Relaxed crystal structures

CrO (P42/mmc), relaxed in r2SCAN:
{"group": "P4_2/mmc", "cell": {"a": 2.936, "c": 5.346}, "sites": [["Cr", "2c", 0, 0.5, 0], ["O", "2e", 0, 0, 0.25]]}

SnO (Fm-3m), no spin, relaxed in r2SCAN:
{"group": "Fm-3m", "cell": {"a": 5.076}, "sites": [["Sn", "4a", 0, 0, 0], ["O", "4b", 0.5, 0.5, 0.5]]}

SnO (P4/nmm), no spin, relaxed in r2SCAN:
{"group": "P4/nmm", "origin": 1, "cell": {"a": 3.808, "c": 4.938}, "sites": [["Sn", "2c", 0, 0.5, 0.2323], ["O", "2a", 0, 0, 0]]}

PbO (Fm-3m), no spin, relaxed in r2SCAN:
{"group": "Fm-3m", "cell": {"a": 5.216}, "sites": [["Pb", "4a", 0, 0, 0], ["O", "4b", 0.5, 0.5, 0.5]]}
